Relaxed structures: I4/mmm Hf3Te2(001) on Pnma Ru2Si(010)

6 cells of Hf3Te2(001) on 2 of Ru2Si(010), with [010] along [001]; the film is strained by +0.3% and −4.7% in the plane and +1.5% along its normal. The learned potential PET-MAD placed the film on the substrate, for up to three pairs of terminations. DFT then relaxed up to 6 Å on each side of the interface, with the rest of the substrate held and the rest of the film rigid, and the same atoms of each slab alone.

The interface (36 Hf, 48 Ru, 24 Si and 24 Te atoms), relaxed in r2SCAN+rVV10:
132
Lattice="0 7.3835 0 -10.5207 0 0 0 0 40.96" pbc="T T F"
Si -9.49 0.624 6.588
Ru -6.964 0.62 6.572
Si -4.23 0.624 6.588
Ru -1.704 0.62 6.572
Ru -9.592 3.071 6.571
Si -6.861 3.068 6.588
Ru -4.332 3.071 6.571
Si -1.601 3.068 6.588
Ru -7.814 5.284 6.675
Ru -2.554 5.284 6.675
Ru -10.443 5.795 6.674
Ru -5.182 5.795 6.674
Ru -6.116 4.209 8.549
Ru -0.855 4.209 8.549
Si -8.957 4.337 8.544
Si -3.696 4.337 8.544
Si -6.328 6.739 8.544
Si -1.067 6.739 8.544
Ru -5.338 1.59 8.626
Ru -0.078 1.59 8.626
Ru -7.966 2.105 8.626
Ru -2.706 2.105 8.626
Ru -8.748 6.87 8.551
Ru -3.488 6.87 8.551
Ru -7.026 0.469 10.581
Ru -1.766 0.469 10.581
Si -9.445 0.735 10.571
Si -4.185 0.735 10.571
Si -6.815 2.959 10.571
Si -1.555 2.959 10.571
Ru -9.657 3.223 10.581
Ru -4.396 3.223 10.581
Ru -7.793 5.239 10.557
Ru -2.533 5.239 10.557
Ru -10.423 5.837 10.556
Ru -5.163 5.837 10.556
Ru -7.946 2.135 12.541
Si -3.692 4.438 12.534
Ru -0.059 1.547 12.571
Ru -5.327 1.576 12.562
Ru -2.689 2.149 12.572
Ru -0.811 4.144 12.573
Ru -6.157 4.165 12.598
Si -8.893 4.412 12.585
Si -1.045 6.627 12.559
Si -6.3 6.696 12.586
Ru -8.738 6.894 12.573
Ru -3.497 6.925 12.563
Ru -1.751 0.483 14.544
Ru -4.427 3.212 14.523
Ru -2.529 5.248 14.473
Ru -10.416 5.746 14.514
Ru -5.156 5.839 14.501
Si -9.503 0.599 14.638
Ru -7.111 0.635 14.593
Si -4.154 0.713 14.615
Si -1.448 2.976 14.596
Ru -9.532 3.125 14.609
Ru -7.762 5.315 14.55
Si -6.835 3.073 14.797
Si -1.01 6.742 16.447
Si -6.259 6.883 16.415
Ru -0.084 1.554 16.535
Ru -5.323 1.676 16.504
Ru -2.7 2.091 16.461
Si -8.811 4.345 16.483
Si -3.663 4.277 16.451
Ru -0.882 4.285 16.538
Ru -8.761 6.736 16.648
Ru -3.516 6.679 16.587
Ru -6.078 4.536 16.762
Ru -7.948 2.176 16.912
Te -9.753 2.137 19.009
Te -6.179 2.119 19.036
Te -2.7 2.179 19.109
Te -9.715 5.859 19.093
Te -2.724 5.865 19.126
Te -6.207 5.817 19.198
Hf -7.974 0.301 20.4
Hf -7.982 3.98 20.409
Hf -0.937 4.027 20.395
Hf -4.455 0.3 20.457
Hf -0.952 0.308 20.458
Hf -4.463 3.99 20.467
Hf -6.233 2.136 22.166
Hf -9.721 2.161 22.154
Hf -2.689 2.166 22.196
Hf -9.709 5.843 22.186
Hf -6.217 5.831 22.215
Hf -2.713 5.845 22.201
Hf -7.968 0.306 23.922
Hf -4.461 0.306 23.922
Hf -0.954 0.306 23.922
Hf -7.968 3.998 23.922
Hf -4.461 3.998 23.922
Hf -0.954 3.998 23.922
Te -9.721 2.152 25.264
Te -6.214 2.152 25.264
Te -2.707 2.152 25.264
Te -9.721 5.844 25.264
Te -6.214 5.844 25.264
Te -2.707 5.844 25.264
Te -7.967 0.307 28.376
Te -4.46 0.307 28.376
Te -0.953 0.307 28.376
Te -7.967 3.999 28.376
Te -4.46 3.999 28.376
Te -0.953 3.999 28.376
Hf -9.721 2.152 29.72
Hf -6.214 2.152 29.72
Hf -2.707 2.152 29.72
Hf -9.721 5.844 29.72
Hf -6.214 5.844 29.72
Hf -2.707 5.844 29.72
Hf -7.967 0.306 31.447
Hf -4.46 0.306 31.447
Hf -0.953 0.306 31.447
Hf -7.967 3.998 31.447
Hf -4.46 3.998 31.447
Hf -0.953 3.998 31.447
Hf -9.72 2.151 33.156
Hf -6.213 2.151 33.156
Hf -2.706 2.151 33.156
Hf -9.72 5.842 33.156
Hf -6.213 5.842 33.156
Hf -2.706 5.842 33.156
Te -7.965 0.305 34.502
Te -4.458 0.305 34.502
Te -0.951 0.305 34.502
Te -7.965 3.996 34.502
Te -4.458 3.996 34.502
Te -0.951 3.996 34.502

The strained slab of I4/mmm Hf3Te2(001) alone (36 Hf and 24 Te atoms), relaxed in r2SCAN+rVV10:
60
Lattice="0 7.3835 0 -10.5207 0 0 0 0 28.8" pbc="T T F"
Te -9.738 2.227 6.67
Te -6.231 2.227 6.67
Te -2.724 2.227 6.67
Te -9.738 5.919 6.67
Te -6.231 5.919 6.67
Te -2.724 5.919 6.67
Hf -7.984 0.381 8.028
Hf -4.477 0.381 8.028
Hf -0.97 0.381 8.029
Hf -7.984 4.073 8.028
Hf -4.477 4.073 8.029
Hf -0.97 4.073 8.029
Hf -9.738 2.227 9.755
Hf -6.231 2.227 9.755
Hf -2.724 2.228 9.755
Hf -9.737 5.919 9.755
Hf -6.231 5.919 9.755
Hf -2.725 5.919 9.755
Hf -7.985 0.381 11.502
Hf -4.478 0.381 11.502
Hf -0.971 0.381 11.502
Hf -7.985 4.073 11.502
Hf -4.478 4.073 11.502
Hf -0.971 4.073 11.502
Te -9.738 2.227 12.845
Te -6.231 2.227 12.845
Te -2.724 2.227 12.845
Te -9.738 5.919 12.845
Te -6.231 5.919 12.845
Te -2.724 5.919 12.845
Te -7.984 0.382 15.957
Te -4.477 0.382 15.957
Te -0.97 0.382 15.957
Te -7.984 4.074 15.957
Te -4.477 4.074 15.957
Te -0.97 4.074 15.957
Hf -9.738 2.227 17.3
Hf -6.231 2.227 17.3
Hf -2.724 2.227 17.3
Hf -9.738 5.919 17.3
Hf -6.231 5.919 17.3
Hf -2.724 5.919 17.3
Hf -7.984 0.381 19.028
Hf -4.477 0.381 19.028
Hf -0.97 0.381 19.028
Hf -7.984 4.073 19.028
Hf -4.477 4.073 19.028
Hf -0.97 4.073 19.028
Hf -9.737 2.226 20.737
Hf -6.23 2.226 20.737
Hf -2.723 2.226 20.737
Hf -9.737 5.918 20.737
Hf -6.23 5.918 20.737
Hf -2.723 5.918 20.737
Te -7.981 0.38 22.082
Te -4.474 0.38 22.082
Te -0.968 0.38 22.082
Te -7.981 4.072 22.082
Te -4.474 4.072 22.082
Te -0.968 4.072 22.082
